Relaxed structures: InAs0.4375P0.5625/In0.8125Al0.1875P on InP(001)

Each layer is strained to the substrate's lattice, and an alloy is one quasirandom cell.

A superlattice of the two layers (Al5As9In43P39), relaxed in r2SCAN:
96
Lattice="8.3226 0 0 0 8.3226 0 0 0 35.3262" pbc="T T T"
In 8.263 8.296 0.729
In 4.181 4.198 0.804
In 8.304 4.185 0.811
In 4.219 8.285 0.761
P 2.085 4.195 2.273
P 6.238 4.175 2.301
As 2.074 8.292 2.257
P 6.247 8.309 2.285
In 6.212 2.078 3.742
In 2.116 2.119 3.761
In 2.078 6.208 3.838
In 6.244 6.244 3.785
P 4.175 2.085 5.271
As 8.314 2.085 5.295
P 4.181 6.238 5.285
P 8.302 6.236 5.291
In 4.199 0.002 6.757
In 4.205 4.159 6.765
In 8.277 4.209 6.822
In 8.283 8.274 6.814
As 2.096 4.178 8.323
P 6.225 4.177 8.318
As 2.097 8.305 8.319
P 6.223 8.307 8.314
In 6.241 2.083 9.774
In 6.199 6.239 9.827
In 2.077 2.077 9.871
In 2.127 6.244 9.923
As 4.19 2.087 11.394
As 8.291 2.079 11.407
P 4.191 6.234 11.398
As 8.297 6.244 11.412
In 4.171 4.204 12.936
In 4.209 8.278 12.905
In 8.272 0.003 12.996
In 8.316 4.159 12.99
P 2.1 4.167 14.438
P 6.225 4.173 14.443
As 2.118 -0.001 14.477
P 6.201 8.31 14.485
In 6.168 2.1 15.92
In 2.16 2.142 15.99
In 2.104 6.186 15.991
In 6.219 6.222 15.958
As 8.297 2.072 17.434
P 8.313 6.246 17.406
P 4.196 2.194 17.543
P 4.173 6.13 17.493
Al 4.189 4.189 18.889
In 8.288 4.215 18.917
In 4.182 8.3 18.876
In 8.295 8.263 18.953
P 2.19 4.172 20.206
P 6.126 4.275 20.322
P 2.107 8.316 20.339
P 6.206 8.21 20.438
In 2.125 2.124 21.73
In 6.202 2.115 21.738
In 2.129 6.202 21.75
Al 6.195 6.207 21.758
P 0.004 2.087 23.137
P 8.223 6.227 23.055
P 4.264 6.137 23.193
P 4.161 2.183 23.264
Al 4.179 4.174 24.583
In 8.307 4.178 24.574
In 4.176 8.306 24.588
In 8.305 8.3 24.577
P 2.186 4.173 25.921
P 6.138 4.159 25.948
P 2.088 8.317 26.043
P 6.233 0.002 26.071
In 2.124 2.123 27.476
In 6.204 2.122 27.483
In 2.122 6.205 27.469
In 6.201 6.201 27.476
P 8.317 2.099 28.903
P 0.002 6.222 28.875
P 4.174 2.186 29.037
P 4.16 6.138 29.009
In 8.3 8.307 30.341
Al 4.175 4.18 30.383
In 8.308 4.176 30.374
In 4.181 8.307 30.385
P 2.182 4.161 31.709
P 2.067 0.005 31.791
P 6.141 4.264 31.779
P 6.252 8.225 31.878
In 2.099 2.104 33.221
In 6.225 2.113 33.205
In 2.089 6.222 33.211
Al 6.229 6.215 33.193
P 4.272 6.23 34.576
P 8.209 6.207 34.558
P 4.168 2.091 34.697
P 8.317 2.11 34.659
